Relaxed structures from a DFT study of the gas-phase protolysis SiH2Cl2 + CH3OH → SiHCl2OCH3 + H2

They can include metastable forms and fragments. Learned potentials proposed many of the starting structures.

A free molecule (1 C, 2 Cl, 4 H, 1 O and 1 Si atoms, singlet), relaxed in ωB97X-D3(BJ):
9
pbc="F F F"
C 0.794 -1.014 -0.533
H 1.617 -0.309 -0.735
H 0.94 -1.466 0.462
H 0.805 -1.808 -1.293
O -0.465 -0.354 -0.608
Si -0.915 0.88 0.333
H -2.272 1.285 -0.048
Cl -0.875 0.334 2.3
Cl 0.37 2.452 0.121
